Relaxed point defects in In23Se28 (Cm)

Each is one defect in a periodic cell, named by the atoms that it adds and removes. Nearby atoms may have rearranged, and its site needn't be the most stable one. Unless it was free, the lattice is the bulk crystal's, which may come from another functional.

One In vacancy (In45Se56), relaxed in r2SCAN+rVV10:
101
Lattice="-9.4372 4.0388 0.0357 -9.4372 -12.1163 0.0357 3.4421 -20.1938 17.3152" pbc="T T T"
In -18.865 -8.08 0.078
In -9.515 -8.081 0.056
Se -5.332 -6.078 0.086
Se -14.766 -6.044 0.13
Se -5.324 -1.996 0.083
In -9.508 0.003 0.052
Se -5.308 1.992 0.097
In -6.865 -8.08 1.016
In -6.829 -4.037 1.012
In -6.858 0.002 1.018
In -16.253 -8.086 1.054
Se -11.593 -12.123 1.7
Se -11.623 -8.071 1.734
Se -11.628 -4.04 1.681
Se -2.189 -4.035 1.691
In -3.964 -6.065 2.441
In -3.954 -2.005 2.444
In -13.388 -10.112 2.499
In -13.405 -6.049 2.487
Se -8.7 -2.029 3.25
Se -8.662 -14.148 3.292
Se -8.676 -10.101 3.295
Se -8.688 -6.026 3.264
Se -5.565 -4.029 3.347
Se -15.023 -12.13 3.412
Se -15.013 -8.08 3.402
Se -5.595 -8.069 3.378
In -10.322 -8.07 4.125
In -10.345 -4.031 4.125
In -0.893 -4.034 4.081
In -10.301 -12.129 4.164
Se -12.077 -14.134 4.948
Se -12.071 -10.107 4.899
Se -2.648 -10.086 4.901
Se -2.649 -6.053 4.895
In -16.837 -14.139 5.582
In -7.374 -14.084 5.622
In -7.427 -10.083 5.624
In -7.436 -6.103 5.592
Se -8.961 -16.179 6.516
In -4.707 -14.136 6.549
In -4.793 -10.088 6.547
Se -8.987 -8.053 6.532
Se 0.458 -8.053 6.488
In -4.803 -6.039 6.523
In -14.234 -14.137 6.591
Se -8.946 -12.127 6.554
Se -13.259 -16.172 8.042
Se -3.829 -16.184 8.021
Se -3.818 -12.075 8.015
Se -3.824 -8.045 7.993
In -10.678 -13.992 8.128
In -1.256 -10.222 8.096
In -10.54 -18.169 8.19
Se -7.054 -18.185 9.215
Se -7.048 -14.132 9.212
Se -7.006 -10.095 9.206
Se -16.472 -18.161 9.253
In -14.956 -20.184 10.206
In -5.527 -20.186 10.197
In -5.529 -16.154 10.156
In -5.51 -12.125 10.181
Se -10.135 -16.179 10.311
Se -0.743 -12.095 10.253
Se -10.166 -20.172 10.37
Se -10.202 -12.144 10.381
In 0.82 -14.128 11.262
In -8.601 -22.276 11.39
In -8.559 -18.166 11.443
Se -3.877 -18.203 11.394
In -8.581 -14.096 11.402
Se -3.886 -14.135 11.404
Se -13.316 -22.18 11.461
Se -13.318 -18.176 11.451
Se -6.895 -24.222 12.521
Se -6.908 -20.194 12.54
Se -6.882 -16.166 12.515
Se -6.89 -12.108 12.526
In -11.562 -24.198 12.577
In -2.156 -20.209 12.554
In -11.584 -20.189 12.678
In -2.083 -16.168 12.665
Se -10 -26.204 13.571
Se -10.03 -22.199 13.631
Se -10.052 -18.151 13.644
Se -0.59 -18.249 13.596
In -5.224 -26.247 13.809
In -5.248 -22.225 13.797
In -5.231 -18.181 13.776
In -5.21 -14.123 13.781
Se -13.137 -24.228 14.748
Se -3.739 -20.2 14.723
Se -3.726 -16.16 14.718
Se -3.742 -24.225 14.752
Se -6.945 -30.317 15.888
Se -6.963 -26.241 15.895
In -9.58 -24.215 15.872
Se -6.977 -22.23 15.903
In -0.113 -20.233 15.871
Se -6.956 -18.149 15.893
In -5.999 -24.233 17.346
